Relaxed surfaces of ZrHfAgH3 (P4/nmm)

Miller indices refer to the conventional cell with roughly a = 3.3 Å, c = 12.8 Å. A slab's termination, or an adsorbate's site, needn't be the most stable one. Unless it was free, the lattice is the bulk crystal's, which may come from another functional.

A (001) slab (2 Ag, 6 H, 2 Hf and 2 Zr atoms), relaxed in r2SCAN:
12
Lattice="3.2546 0 0 0 3.2546 0 0 0 26.2947" pbc="T T F"
Ag 0.814 0.814 7.484
Hf 2.441 2.441 9.281
H 2.441 0.814 10.516
H 0.814 2.441 10.516
Zr 0.814 0.814 11.861
H 2.441 0.814 13.147
H 0.814 2.441 13.147
Zr 2.441 2.441 14.433
H 2.441 0.814 15.779
H 0.814 2.441 15.779
Hf 0.814 0.814 17.014
Ag 2.441 2.441 18.811

A (103) slab (8 Ag, 24 H, 8 Hf and 8 Zr atoms), relaxed in r2SCAN:
48
Lattice="3.2546 0 0 0 16.1616 0 0 0 24.66" pbc="T T F"
H 0.814 6.768 7.419
H 2.441 9.762 7.661
H 0.814 12.699 8.008
Hf 0.814 4.829 8.136
Ag 2.441 2.333 8.166
Zr 2.441 7.74 8.332
Ag 0.814 16.057 8.432
Zr 0.814 10.682 8.637
H 2.441 5.756 8.83
Hf 2.441 13.616 8.922
H 0.814 8.71 9.11
H 2.441 11.699 9.437
H 0.814 4.741 10.104
H 2.441 7.765 10.368
Hf 0.814 2.749 10.549
Ag 2.441 0.293 10.699
H 0.814 10.818 10.729
Zr 2.441 5.762 10.937
Zr 0.814 8.804 11.222
Ag 0.814 14.207 11.231
H 2.441 3.707 11.345
Hf 2.441 11.811 11.548
H 0.814 6.794 11.672
H 2.441 9.856 12.053
H 0.814 2.805 12.607
H 2.441 5.867 12.988
Hf 0.814 0.85 13.112
H 0.814 8.954 13.315
Zr 2.441 3.857 13.438
Ag 2.441 14.615 13.429
Zr 0.814 6.898 13.723
H 2.441 1.842 13.931
Ag 0.814 12.368 13.961
Hf 2.441 9.912 14.111
H 0.814 4.896 14.292
H 2.441 7.92 14.556
H 0.814 0.962 15.223
H 2.441 3.951 15.55
Hf 0.814 15.206 15.738
H 0.814 6.905 15.83
Zr 2.441 1.979 16.023
Ag 2.441 12.765 16.228
Zr 0.814 4.921 16.328
Hf 2.441 7.832 16.524
Ag 0.814 10.327 16.494
H 2.441 16.124 16.652
H 0.814 2.899 16.999
H 2.441 5.893 17.241

A (102) slab (8 Ag, 24 H, 8 Hf and 8 Zr atoms), relaxed in r2SCAN:
48
Lattice="3.2546 0 0 0 14.4303 0 0 0 25.881" pbc="T T F"
H 0.814 0.962 7.466
Ag 0.814 4.3 7.496
H 2.441 12.473 7.69
H 0.814 9.538 7.978
Hf 2.441 1.994 8.225
Zr 0.814 13.555 8.479
Zr 2.441 10.631 8.738
Hf 0.814 7.766 9.017
H 2.441 0.239 9.096
H 0.814 11.723 9.339
Ag 2.441 5.397 9.498
H 2.441 8.78 9.579
Ag 0.814 3.156 10.38
H 0.814 14.1 10.512
H 2.441 11.056 10.735
H 0.814 8.032 10.99
Hf 2.441 0.815 11.108
Zr 0.814 12.223 11.396
Zr 2.441 9.203 11.656
Hf 0.814 6.183 11.849
H 2.441 13.424 12.01
H 0.814 10.344 12.217
H 2.441 7.273 12.442
Ag 2.441 3.879 12.529
Ag 0.814 1.743 13.352
H 0.814 12.779 13.439
H 2.441 9.708 13.664
H 0.814 6.628 13.871
Hf 2.441 13.869 14.032
Zr 0.814 10.849 14.225
Zr 2.441 7.829 14.485
Hf 0.814 4.807 14.773
H 2.441 12.02 14.891
H 0.814 8.996 15.146
H 2.441 5.952 15.369
Ag 2.441 2.465 15.501
H 0.814 11.272 16.302
Ag 0.814 0.225 16.382
H 2.441 8.33 16.542
H 0.814 5.383 16.785
Hf 2.441 12.287 16.864
Zr 0.814 9.421 17.143
Zr 2.441 6.498 17.402
Hf 0.814 3.628 17.656
H 2.441 10.514 17.902
H 0.814 7.579 18.191
Ag 2.441 1.321 18.384
H 2.441 4.66 18.415

A (105) slab (12 Ag, 36 H, 12 Hf and 12 Zr atoms), relaxed in r2SCAN with the first 34 atoms held:
72
Lattice="3.2546 0 0 0 20.7527 0 0 0 28.9061" pbc="T T F"
H 0.814 1.895 11.887
H 0.814 6.078 11.928
Zr 0.814 8.154 11.929
Hf 0.814 20.605 11.927
H 0.814 10.262 11.97
H 2.441 0.619 12.897
Zr 2.441 2.727 12.938
H 2.441 4.802 12.938
Hf 2.441 11.029 12.939
H 2.441 8.986 12.98
Ag 0.814 13.411 13.327
Ag 2.441 15.67 13.559
H 0.814 3.526 13.948
Zr 0.814 5.602 13.949
Hf 0.814 18.053 13.947
H 0.814 20.096 13.907
H 0.814 7.71 13.99
H 2.441 18.82 14.917
Zr 2.441 0.175 14.957
H 2.441 2.25 14.958
H 2.441 6.434 14.999
Hf 2.441 8.477 14.959
Ag 0.814 10.859 15.347
Ag 2.441 13.118 15.579
H 0.814 17.544 15.926
H 0.814 0.974 15.968
Zr 0.814 3.05 15.968
H 0.814 5.158 16.009
Hf 0.814 15.5 15.967
H 2.441 16.268 16.936
H 2.441 3.882 17.019
Hf 2.441 5.925 16.979
Zr 2.441 18.375 16.977
H 2.441 20.451 16.978
Ag 2.441 2.657 7.552
H 0.814 7.09 7.792
Hf 0.814 5.047 8.063
H 2.441 9.969 8.715
H 2.441 5.797 8.934
Zr 2.441 7.848 8.892
Ag 2.441 20.737 9.502
H 0.814 12.753 9.787
Hf 0.814 2.38 9.923
H 0.814 4.438 9.933
H 0.814 8.603 9.878
Zr 0.814 10.633 9.881
H 2.441 3.155 10.896
H 2.441 7.345 10.871
H 2.441 11.418 10.886
Hf 2.441 13.398 10.913
Zr 2.441 5.259 10.962
Ag 0.814 15.834 11.231
Ag 2.441 18.208 11.469
Ag 0.814 8.321 17.437
Ag 2.441 10.695 17.675
Zr 0.814 0.518 17.944
H 0.814 2.621 18.01
Hf 0.814 13.131 17.993
H 0.814 15.112 18.02
H 0.814 19.184 18.035
H 2.441 1.338 18.973
Hf 2.441 3.396 18.983
Zr 2.441 15.896 19.025
H 2.441 17.927 19.028
H 2.441 13.776 19.119
Ag 0.814 5.792 19.404
Zr 0.814 18.682 20.014
H 0.814 20.732 19.972
H 0.814 16.56 20.191
Hf 2.441 0.729 20.843
H 2.441 19.44 21.114
Ag 0.814 3.12 21.354
